Relaxed structures from a DFT study of interstitial Hf near the interface of monoclinic HfO2(001) on amorphous SiO2

They can include metastable forms and reference structures, such as a clean host or a free molecule. Learned potentials proposed many of the starting structures, and made any amorphous part.

A periodic cell (Hf51O178Si39, charge +3, net moment 1 μB), relaxed in r2SCAN:
268
Lattice="11.4649 0 0 0.1224 11.5557 0 0 0 26.6217" pbc="T T T"
O 10.456 1.897 0.026
O 6.47 3.581 0.045
O 3.742 10.986 0.037
O 7.351 0.978 0.104
O 1.21 6.714 0.136
O 7.881 8.955 0.095
O 0.602 9.314 0.44
O 2.84 2.433 0.619
O 9.661 5.306 0.555
O 5.443 7.04 0.574
Hf 3.53 6.678 0.746
Hf 10.002 9.039 1
Hf 0.832 2.203 1.085
Hf 5.498 11.449 1.086
Hf 7.857 4.48 1.212
Hf 9.188 0.849 1.345
Hf 4.548 3.195 1.485
Hf 2.375 10.025 1.493
Hf 0.158 5.553 1.555
Hf 6.833 7.897 1.615
O 1.272 0.295 1.676
O 3.737 4.976 1.837
O 8.472 2.778 1.855
O 5.998 9.722 1.867
O 10.675 7.365 1.965
O 5.474 1.478 2.344
O 7.756 6.149 2.386
O 10.129 10.726 2.352
O 0.939 3.735 2.464
O 3.301 8.382 2.466
O 10.806 1.689 2.619
O 4.002 11.018 2.622
O 6.321 4.02 2.69
O 8.625 8.651 2.662
O 1.686 6.257 2.784
O 7.949 0.484 2.996
O 3.582 2.869 3.246
O 10.341 5.101 3.184
O 1.269 9.736 3.21
O 5.86 7.54 3.384
Hf 0.23 0.004 3.619
Hf 7.172 2.324 3.682
Hf 2.6 4.66 3.745
Hf 9.531 6.973 3.699
Hf 4.853 9.306 3.728
Hf 3.962 1.045 4.115
Hf 10.881 3.336 4.118
Hf 1.785 7.926 4.111
Hf 8.655 10.303 4.056
Hf 6.318 5.675 4.173
O 1.962 0.756 4.367
O 6.655 9.975 4.435
O 8.887 2.944 4.49
O 4.34 5.341 4.492
O 11.252 7.544 4.532
O 5.883 1.335 4.989
O 10.547 10.571 4.967
O 1.322 3.628 5.058
O 8.238 5.931 5.051
O 3.668 8.249 5.1
O 11.18 1.466 5.27
O 6.634 3.787 5.318
O 8.973 8.408 5.32
O 4.381 10.733 5.279
O 2.085 6.08 5.381
O 8.275 11.382 5.792
O 3.601 2.042 5.899
O 10.513 4.377 5.89
O 1.377 8.974 5.865
O 5.971 6.625 5.988
Hf 1.58 1.734 6.305
Hf 8.507 4.051 6.347
Hf 10.865 8.616 6.339
Hf 6.293 10.955 6.29
Hf 3.944 6.346 6.393
Hf 9.906 0.422 6.692
Hf 5.345 2.761 6.737
Hf 3.109 9.65 6.747
Hf 0.772 5.061 6.802
Hf 7.72 7.354 6.783
O 2.154 11.445 7.005
O 9.004 2.247 7.12
O 4.413 4.545 7.14
O 6.765 9.149 7.084
O 11.338 6.859 7.209
O 6.219 1.039 7.619
O 10.893 10.28 7.585
O 1.664 3.338 7.682
O 8.587 5.648 7.716
O 4.019 7.954 7.729
O 0.102 1.283 7.913
O 4.791 10.512 7.891
O 7.028 3.614 7.962
O 2.459 5.9 8.021
O 9.366 8.187 8.004
O 8.8 0.054 8.448
O 4.298 2.435 8.519
O 2.009 9.29 8.474
O 11.155 4.695 8.581
O 6.673 7.028 8.634
Hf 7.924 1.866 8.911
Hf 5.676 8.807 8.946
Hf 1.093 11.111 8.877
Hf 3.338 4.211 8.999
Hf 10.232 6.512 9.082
Hf 4.702 0.594 9.289
Hf 0.162 2.89 9.387
Hf 7.104 5.208 9.448
Hf 9.378 9.824 9.365
Hf 2.497 7.548 9.474
O 2.707 0.261 9.637
O 7.396 9.512 9.731
O 9.645 2.412 9.857
O 5.104 4.883 9.864
O 0.537 7.07 9.914
O 6.598 0.844 10.232
O 11.263 10.135 10.167
O 2.034 3.181 10.29
O 8.985 5.341 10.341
O 4.447 7.739 10.366
O 0.469 0.991 10.535
O 7.34 3.291 10.523
O 5.14 10.239 10.495
O 2.847 5.609 10.645
O 9.697 7.903 10.713
O 4.321 1.62 11.055
O 2.116 8.813 11.094
O 8.98 10.96 11.111
O 11.259 3.864 11.244
Hf 2.317 1.218 11.543
O 6.734 6.12 11.501
Hf 9.217 3.616 11.599
Hf 7.063 10.47 11.613
Hf 4.718 5.909 11.661
Hf 0.11 8.216 11.726
Hf 6.133 2.196 11.804
Hf 10.77 11.532 11.845
Hf 3.869 9.459 11.899
Hf 1.556 4.594 12.066
O 3.013 11.127 12.305
O 7.533 8.783 12.396
O 5.019 3.868 12.498
Hf 8.39 7.042 12.463
O 1.463 6.858 12.591
O 11.023 9.815 12.681
O 9.65 1.653 12.779
O 7.223 0.661 12.862
O 2.56 2.896 12.855
O 7.622 3.059 13.045
O 4.016 7.686 12.98
O 0.728 0.672 13.148
O 9.335 4.953 13.075
O 5.434 10.517 13.087
O 10.467 7.073 13.208
O 3.285 5.383 13.302
O 4.808 1.611 13.597
Si 4.013 3.118 13.577
Si 2.721 6.885 13.616
Si 8.266 1.69 13.651
O 0.448 4.763 13.66
Si 10.565 5.571 13.966
Si 5.039 0.061 14.257
O 1.625 9.863 14.283
O 8.014 6.933 14.412
Si 0.862 11.33 14.496
O 10.792 11.053 14.998
O 3.911 3.509 15.098
O 2.314 7.442 15.077
O 3.908 11.145 15.111
O 8.234 1.641 15.269
O 6.176 0.213 15.377
O 8.986 9.113 15.48
O 10.361 5.355 15.556
Si 1.636 8.843 15.564
O 1.507 0.436 15.782
Si 8.229 7.7 15.813
O 11.552 8.707 15.994
Si 10.347 9.815 15.967
Si 6.922 1.35 16.241
O 6.051 2.72 16.41
Si 2.917 11.177 16.377
Si 4.671 3.579 16.518
O 6.809 7.948 16.523
O 2.493 9.63 16.707
O 4.853 5.155 16.818
O 9.072 6.942 16.999
Si 10.257 5.851 17.1
O 10.138 10.418 17.434
O 0.2 6.514 17.544
O 3.644 2.978 17.598
O 3.44 0.348 17.662
O 7.2 0.739 17.708
O 4.619 7.664 17.784
Si 6.122 8.283 17.933
Si 4.239 6.097 17.996
O 2.655 5.932 18.146
O 6.286 9.87 18.136
O 9.982 4.723 18.28
Si 3.172 1.731 18.488
O 1.593 1.795 18.799
Si 1.228 6.321 18.771
Si 7.06 11.116 18.816
Si 10.08 10.619 19.018
O 4.97 5.566 19.346
O 6.715 7.553 19.284
O 10.834 0.359 19.402
O 8.516 10.748 19.436
O 1.352 7.676 19.632
Si 10.7 4.384 19.729
O 0.656 5.161 19.745
O 4.07 1.795 19.834
O 10.746 9.348 19.776
Si 0.41 1.493 19.863
O 10.988 2.825 20.011
O 6.084 11.554 20.028
Si 6.17 6.29 20.135
O 7.361 5.254 20.439
Si 0.686 8.89 20.423
O 1.776 10.099 20.431
Si 4.844 0.807 20.851
O 9.817 4.854 21.025
O 1.167 0.996 21.244
O 3.765 11.468 21.526
Si 8.341 4.836 21.647
O 5.535 6.658 21.603
Si 2.159 11.204 21.551
O 5.712 1.574 22.002
O 0.398 8.498 21.989
O 7.904 3.346 22.202
O 5.464 4.062 22.474
Si 6.453 2.809 22.712
Si 5.074 5.604 22.73
O 8.166 5.934 22.886
O 1.644 10.576 23.001
O 3.513 5.66 23.059
Si 0.638 9.325 23.341
O 10.712 9.823 24.01
O 5.818 5.989 24.125
Si 7.305 6.549 24.111
O 1.388 5.02 24.18
O 7.205 8.168 24.221
O 3.893 0.146 24.272
O 10.072 0.746 24.289
O 6.69 2.349 24.304
O 11.032 3.111 24.296
O 3.359 3.315 24.417
Si 2.968 4.912 24.378
O 1.242 8.359 24.509
O 8.205 10.512 24.497
O 10.45 5.56 24.721
Si 9.756 10.832 24.792
Si 0.135 4.47 24.966
Si 11.018 1.738 25.096
Si 4.257 10.361 25.129
Si 7.307 9.403 25.241
Hf 3.116 1.65 25.316
O 1.103 1.357 25.51
O 7.977 6.079 25.551
O 5.864 10.163 25.616
O 3.481 5.585 25.748
Si 9.575 6.269 25.839
Si 6.518 2.128 25.874
O 10.061 7.768 26.028
Si 1.327 8.187 26.093
O 5.004 1.643 26.32
O 9.849 10.844 26.44
O 2.881 8.563 26.537
O 0.495 4.128 26.551

A periodic cell (Hf51O178Si39, charge +1, net moment 1 μB), relaxed in r2SCAN:
268
Lattice="11.4649 0 0 0.1224 11.5557 0 0 0 26.6217" pbc="T T T"
O 3.779 11.061 0.034
O 10.545 1.79 0.069
O 6.003 4.06 0.149
O 7.897 8.89 0.09
O 1.236 6.717 0.171
O 0.632 9.293 0.497
O 9.62 5.274 0.568
O 5.438 7.048 0.594
O 7.429 0.157 0.712
O 2.916 2.42 0.678
Hf 3.542 6.675 0.792
Hf 10.009 9.019 0.994
Hf 0.888 2.178 1.117
Hf 7.776 4.394 1.132
Hf 5.663 11.477 1.08
Hf 9.156 0.787 1.374
Hf 4.615 3.195 1.529
Hf 2.451 10.046 1.521
Hf 0.155 5.543 1.559
Hf 6.838 7.885 1.622
O 1.305 0.283 1.72
O 8.363 2.692 1.87
O 3.697 4.963 1.874
O 5.903 9.642 1.883
O 10.67 7.342 1.977
O 5.506 1.451 2.444
O 7.759 6.099 2.366
O 10.158 10.691 2.374
O 0.973 3.748 2.479
O 3.304 8.346 2.502
O 10.885 1.714 2.685
O 8.629 8.643 2.687
O 3.98 10.989 2.71
O 6.328 3.999 2.752
O 1.661 6.258 2.82
O 10.378 5.097 3.218
O 1.302 9.736 3.241
O 8.172 0.557 3.291
O 3.599 2.865 3.34
O 5.897 7.52 3.431
Hf 0.368 11.554 3.632
Hf 7.205 2.311 3.732
Hf 2.613 4.649 3.748
Hf 9.531 6.949 3.689
Hf 4.868 9.293 3.736
Hf 3.984 1.028 4.123
Hf 10.912 3.325 4.122
Hf 1.789 7.922 4.109
Hf 8.687 10.285 4.091
Hf 6.341 5.651 4.158
O 1.968 0.757 4.409
O 6.668 10.005 4.442
O 8.913 3.021 4.511
O 4.353 5.356 4.508
O 11.246 7.554 4.544
O 10.578 10.546 5.013
O 5.901 1.307 5.062
O 1.334 3.611 5.092
O 8.245 5.914 5.069
O 3.67 8.225 5.127
O 11.178 1.453 5.317
O 4.389 10.702 5.327
O 6.643 3.765 5.365
O 2.089 6.063 5.411
O 8.975 8.376 5.355
O 10.535 4.37 5.94
O 1.386 8.954 5.9
O 8.303 11.269 5.919
O 3.617 1.997 5.963
O 5.987 6.59 6.024
Hf 1.595 1.721 6.314
Hf 10.872 8.609 6.343
Hf 6.3 10.946 6.307
Hf 8.528 4.05 6.352
Hf 3.961 6.339 6.389
Hf 9.923 0.404 6.708
Hf 5.354 2.741 6.748
Hf 3.12 9.635 6.746
Hf 0.789 5.053 6.804
Hf 7.724 7.34 6.781
O 2.148 11.424 7.035
O 8.99 2.224 7.126
O 6.739 9.115 7.097
O 4.403 4.524 7.153
O 11.341 6.85 7.23
O 10.903 10.267 7.629
O 6.236 1.028 7.668
O 1.674 3.337 7.714
O 8.599 5.649 7.743
O 4.027 7.948 7.754
O 0.117 1.28 7.948
O 4.798 10.511 7.926
O 7.042 3.616 7.99
O 2.47 5.903 8.048
O 9.371 8.187 8.032
O 8.848 0.071 8.517
O 2.023 9.284 8.504
O 4.32 2.434 8.564
O 11.171 4.697 8.618
O 6.685 7.025 8.671
Hf 7.933 1.862 8.918
Hf 1.105 11.1 8.89
Hf 3.345 4.204 9.002
Hf 5.685 8.799 8.951
Hf 10.243 6.509 9.083
Hf 4.719 0.587 9.302
Hf 0.178 2.887 9.39
Hf 7.114 5.201 9.442
Hf 9.393 9.822 9.372
Hf 2.507 7.545 9.472
O 2.719 0.257 9.664
O 7.405 9.531 9.735
O 9.655 2.43 9.871
O 5.11 4.891 9.876
O 0.542 7.086 9.931
O 11.274 10.12 10.205
O 6.609 0.837 10.265
O 2.041 3.174 10.314
O 8.984 5.351 10.368
O 4.449 7.731 10.39
O 7.345 3.288 10.54
O 5.149 10.232 10.518
O 0.474 0.985 10.555
O 2.846 5.601 10.661
O 9.698 7.904 10.742
O 4.332 1.608 11.087
O 2.125 8.825 11.115
O 8.988 10.949 11.148
O 11.268 3.864 11.268
Hf 2.326 1.214 11.548
O 6.735 6.117 11.527
Hf 9.224 3.623 11.598
Hf 7.069 10.472 11.619
Hf 4.724 5.918 11.658
Hf 0.119 8.237 11.73
Hf 6.141 2.198 11.813
Hf 3.869 9.465 11.911
Hf 10.773 11.531 11.855
Hf 1.562 4.594 12.067
O 3.025 11.134 12.346
Hf 8.4 7.042 12.437
O 7.524 8.774 12.394
O 5.02 3.865 12.508
O 1.466 6.876 12.604
O 11.034 9.827 12.719
O 9.655 1.655 12.803
O 7.226 0.67 12.89
O 2.557 2.896 12.867
O 4.021 7.706 13.008
O 7.626 3.073 13.057
O 9.342 4.961 13.078
O 5.454 10.521 13.106
O 0.724 0.679 13.163
O 10.473 7.085 13.221
O 3.291 5.396 13.306
O 4.803 1.613 13.627
Si 4.011 3.115 13.576
Si 2.726 6.895 13.621
Si 8.268 1.706 13.663
O 0.462 4.782 13.678
Si 10.571 5.582 13.962
Si 5.05 0.062 14.27
O 1.63 9.867 14.3
O 8.01 6.945 14.402
Si 0.867 11.334 14.501
O 10.809 11.067 15.049
O 3.891 3.53 15.09
O 2.32 7.444 15.091
O 3.936 11.102 15.131
O 8.226 1.683 15.286
O 6.174 0.244 15.404
O 10.336 5.353 15.549
O 8.996 9.129 15.471
Si 1.636 8.842 15.572
O 1.535 0.454 15.767
Si 8.219 7.723 15.789
O 11.552 8.697 15.995
Si 10.355 9.811 15.985
Si 6.91 1.399 16.25
O 6.021 2.759 16.421
Si 2.922 11.175 16.373
Si 4.633 3.608 16.515
O 6.802 8.024 16.488
O 2.473 9.639 16.724
O 4.816 5.184 16.809
O 9.04 6.953 16.987
Si 10.225 5.858 17.083
O 0.172 6.517 17.52
O 10.142 10.367 17.47
O 3.583 3.003 17.571
O 3.43 0.365 17.653
O 7.2 0.817 17.728
O 4.581 7.731 17.687
Si 6.066 8.393 17.863
Si 4.217 6.167 17.959
O 6.203 9.989 18.041
O 2.635 5.979 18.133
O 9.953 4.731 18.261
Si 3.114 1.749 18.457
Si 1.198 6.347 18.749
O 1.531 1.779 18.757
Si 7.01 11.172 18.801
Si 10.035 10.616 19.047
O 6.643 7.74 19.248
O 4.97 5.699 19.312
O 10.761 0.383 19.404
O 8.455 10.739 19.412
O 1.308 7.72 19.578
Si 10.668 4.406 19.717
O 0.624 5.191 19.727
O 3.999 1.831 19.8
Si 0.366 1.5 19.852
O 10.702 9.379 19.861
O 5.916 0.048 20.018
O 10.97 2.849 19.995
Si 6.123 6.483 20.121
O 7.366 5.514 20.412
Si 0.674 8.905 20.439
O 1.75 10.125 20.418
Si 4.788 0.869 20.829
O 9.769 4.873 20.99
O 1.13 1.008 21.223
O 5.426 6.89 21.547
O 3.731 11.507 21.507
Si 8.293 4.977 21.617
Si 2.129 11.222 21.553
O 5.623 1.723 21.923
O 0.479 8.448 21.993
O 7.72 3.531 22.136
O 5.25 4.28 22.059
Si 6.206 3.077 22.57
Si 4.966 5.767 22.619
O 8.216 6.075 22.845
O 1.628 10.577 22.989
O 3.442 5.815 23.086
Si 0.662 9.293 23.352
O 10.684 9.735 23.928
O 5.844 5.961 23.975
Si 7.302 6.595 24.081
O 6.132 2.915 24.183
O 1.352 5.077 24.209
O 7.166 8.203 24.218
O 3.969 0.217 24.271
O 10.237 0.664 24.296
O 11.115 3.043 24.326
O 3.323 3.4 24.426
Si 2.939 4.994 24.394
O 1.276 8.381 24.549
O 8.249 10.517 24.528
O 10.396 5.468 24.729
Si 9.822 10.778 24.789
Si 0.132 4.434 24.988
Si 11.136 1.673 25.146
Si 4.276 10.427 25.146
Si 7.32 9.423 25.265
Hf 3.297 1.728 25.379
O 7.955 6.091 25.508
O 1.243 1.377 25.56
O 5.872 10.156 25.6
Si 6.615 2.752 25.741
O 3.472 5.678 25.74
Si 9.551 6.223 25.846
O 10.088 7.708 26.037
Si 1.365 8.195 26.141
O 5.258 1.766 26.376
O 9.978 10.747 26.41
O 0.498 4.118 26.574
O 2.917 8.581 26.576

A periodic cell (Hf51O178Si39, charge +1, net moment 1 μB), relaxed in r2SCAN:
268
Lattice="11.4649 0 0 0.1224 11.5557 0 0 0 26.6217" pbc="T T T"
O 0.511 4.107 0.026
O 2.928 8.595 -0.001
O 10.376 1.899 0.091
O 7.876 8.917 0.144
O 1.206 6.722 0.201
O 7.494 0.366 0.416
O 3.884 11.19 0.434
O 0.606 9.263 0.512
O 9.644 5.257 0.564
O 2.775 2.349 0.694
O 5.502 6.944 0.713
Hf 3.565 6.761 0.924
Hf 10.034 9.029 1.01
Hf 5.802 11.475 0.963
Hf 0.77 2.229 1.138
Hf 7.699 4.505 1.116
Hf 9.129 0.801 1.363
Hf 4.468 3.116 1.514
Hf 2.448 10.116 1.486
Hf 0.156 5.564 1.596
O 1.203 0.308 1.72
O 8.278 2.764 1.742
Hf 6.84 7.947 1.695
O 3.626 4.918 1.826
O 5.925 9.722 1.932
O 10.647 7.342 1.994
O 5.454 1.415 2.368
O 7.763 6.113 2.392
O 10.101 10.704 2.393
O 0.933 3.751 2.532
O 3.314 8.327 2.522
O 10.803 1.734 2.704
O 6.256 4.038 2.68
O 8.622 8.645 2.725
O 1.667 6.27 2.843
O 3.838 10.91 2.935
O 8.043 0.554 3.194
O 1.257 9.742 3.246
O 3.576 2.849 3.337
O 10.366 5.117 3.251
O 5.892 7.545 3.47
Hf 0.345 11.553 3.63
Hf 7.137 2.339 3.67
Hf 9.521 6.959 3.72
Hf 2.584 4.649 3.766
Hf 4.835 9.323 3.791
Hf 3.944 0.993 4.141
Hf 10.874 3.332 4.14
Hf 1.771 7.961 4.112
Hf 8.657 10.313 4.093
Hf 6.31 5.665 4.164
O 1.918 0.787 4.433
O 8.852 3.025 4.468
O 4.323 5.379 4.492
O 6.654 10.007 4.48
O 11.236 7.567 4.561
O 5.873 1.336 5.029
O 10.546 10.561 5.021
O 1.309 3.625 5.116
O 8.219 5.925 5.082
O 3.644 8.246 5.157
O 11.14 1.474 5.333
O 6.597 3.787 5.332
O 2.068 6.067 5.424
O 8.958 8.39 5.374
O 4.4 10.72 5.417
O 1.368 8.976 5.916
O 8.284 11.327 5.893
O 3.586 2 5.974
O 10.497 4.369 5.952
O 5.962 6.595 6.035
Hf 1.566 1.732 6.327
Hf 8.487 4.056 6.337
Hf 6.299 10.952 6.335
Hf 3.932 6.352 6.397
Hf 10.855 8.623 6.354
Hf 9.906 0.418 6.712
Hf 5.324 2.748 6.731
Hf 0.765 5.06 6.81
Hf 7.705 7.346 6.79
Hf 3.103 9.647 6.777
O 8.966 2.237 7.12
O 4.371 4.528 7.141
O 6.737 9.129 7.121
O 2.131 11.437 7.056
O 11.32 6.858 7.235
O 10.883 10.28 7.641
O 6.214 1.047 7.663
O 1.654 3.347 7.729
O 8.579 5.65 7.745
O 4.011 7.952 7.774
O 0.095 1.29 7.959
O 7.014 3.628 7.973
O 9.356 8.193 8.043
O 4.791 10.511 7.97
O 2.45 5.913 8.054
O 8.813 0.074 8.512
O 2.003 9.293 8.524
O 4.304 2.442 8.564
O 11.156 4.708 8.627
O 6.672 7.032 8.677
Hf 7.914 1.874 8.909
Hf 1.089 11.113 8.902
Hf 3.331 4.211 9
Hf 5.675 8.807 8.973
Hf 10.232 6.52 9.088
Hf 4.705 0.599 9.31
Hf 0.166 2.898 9.395
Hf 7.103 5.207 9.435
Hf 9.381 9.832 9.377
Hf 2.499 7.551 9.482
O 2.707 0.261 9.681
O 7.398 9.53 9.753
O 9.64 2.44 9.863
O 5.098 4.902 9.868
O 0.533 7.094 9.938
O 11.263 10.127 10.215
O 6.599 0.843 10.263
O 2.035 3.18 10.323
O 8.971 5.366 10.375
O 4.441 7.738 10.402
O 7.331 3.296 10.53
O 5.146 10.237 10.543
O 0.463 0.995 10.565
O 2.837 5.61 10.661
O 9.691 7.914 10.746
O 4.323 1.618 11.095
O 2.12 8.836 11.127
O 8.981 10.958 11.153
O 11.259 3.872 11.268
O 6.728 6.123 11.523
Hf 2.318 1.22 11.559
Hf 9.217 3.631 11.589
Hf 7.066 10.472 11.631
Hf 4.72 5.925 11.654
Hf 0.116 8.245 11.735
Hf 6.137 2.202 11.809
Hf 3.862 9.473 11.927
Hf 10.767 11.534 11.862
Hf 1.564 4.595 12.062
Hf 8.4 7.041 12.423
O 7.526 8.775 12.406
O 3.029 11.148 12.365
O 5.019 3.87 12.503
O 1.467 6.885 12.611
O 11.031 9.832 12.731
O 9.655 1.664 12.795
O 7.224 0.677 12.891
O 2.557 2.9 12.877
O 7.624 3.08 13.049
O 4.026 7.708 13.013
O 9.347 4.958 13.077
O 5.459 10.524 13.119
O 0.72 0.682 13.172
O 10.475 7.085 13.207
O 3.291 5.397 13.303
O 4.804 1.619 13.634
Si 4.015 3.124 13.576
Si 2.73 6.896 13.621
Si 8.27 1.715 13.654
O 0.468 4.78 13.67
Si 10.579 5.585 13.947
Si 5.055 0.07 14.276
O 1.642 9.868 14.301
O 8.022 6.925 14.393
Si 0.873 11.332 14.506
O 3.919 3.549 15.09
O 2.339 7.442 15.097
O 3.948 11.096 15.138
O 10.82 11.059 15.065
O 8.241 1.691 15.276
O 6.181 0.257 15.409
O 10.366 5.368 15.537
O 9.004 9.111 15.461
Si 1.648 8.838 15.569
O 1.546 0.456 15.769
Si 8.232 7.701 15.777
O 0.096 8.675 15.972
Si 10.365 9.787 15.977
Si 6.933 1.405 16.246
O 6.049 2.767 16.429
Si 2.931 11.173 16.375
Si 4.664 3.619 16.511
O 6.812 7.989 16.476
O 2.472 9.64 16.73
O 4.854 5.193 16.812
O 9.049 6.937 16.984
Si 10.248 5.859 17.069
O 0.174 6.542 17.539
O 10.156 10.312 17.473
O 3.454 0.363 17.649
O 3.612 3.01 17.566
O 7.247 0.816 17.716
O 4.603 7.745 17.686
Si 4.237 6.181 17.948
Si 6.096 8.385 17.851
O 6.266 9.978 18.006
O 2.653 6.004 18.09
O 10.001 4.692 18.211
Si 3.151 1.752 18.447
Si 1.224 6.335 18.741
O 1.57 1.781 18.75
Si 7.06 11.161 18.776
Si 10.07 10.581 19.045
O 6.662 7.736 19.246
O 4.966 5.712 19.317
O 10.817 0.341 19.374
O 8.494 10.734 19.413
O 1.32 7.667 19.635
Si 10.726 4.362 19.655
O 0.696 5.116 19.665
Si 0.401 1.47 19.831
O 4.047 1.833 19.786
O 10.728 9.349 19.874
O 5.944 0.019 19.979
O 10.982 2.805 19.967
Si 6.156 6.462 20.102
O 7.404 5.479 20.334
O 1.78 10.094 20.415
Si 0.696 8.88 20.468
Si 4.828 0.843 20.792
O 9.838 4.881 20.913
O 1.165 0.985 21.203
Si 8.357 4.933 21.514
Si 2.168 11.203 21.534
O 3.77 11.493 21.473
O 5.507 6.822 21.564
O 5.688 1.654 21.905
O 7.819 3.454 21.975
O 0.501 8.464 22.032
O 5.34 4.2 22.065
Si 6.343 2.999 22.487
Si 5.044 5.691 22.619
O 8.281 5.987 22.773
O 1.708 10.576 22.985
O 3.529 5.732 23.123
Si 0.729 9.312 23.386
O 5.941 5.838 23.976
Si 7.409 6.471 24.048
O 10.796 9.848 23.967
O 6.476 2.809 24.119
Si 4.715 10.076 24.174
O 3.986 0.024 24.289
O 10.022 0.748 24.312
O 1.662 4.506 24.308
O 7.293 8.058 24.266
O 10.873 3.169 24.407
Si 3.178 4.99 24.529
O 8.303 10.388 24.492
O 1.305 8.36 24.567
O 4.066 3.609 24.771
O 10.771 5.667 24.801
Si 9.822 10.796 24.809
Si 0.258 4.393 25.046
Si 10.914 1.76 25.158
Si 7.365 9.334 25.262
Si 5.48 3.038 25.353
O 8.111 5.872 25.409
O 1.002 1.428 25.525
O 5.904 10.077 25.468
Hf 2.967 0.889 25.728
O 3.463 5.926 25.768
Si 9.667 6.207 25.837
O 9.993 7.745 26.046
Si 1.399 8.197 26.167
O 5.046 1.748 26.278
O 9.996 10.774 26.428
O 6.065 3.957 26.599
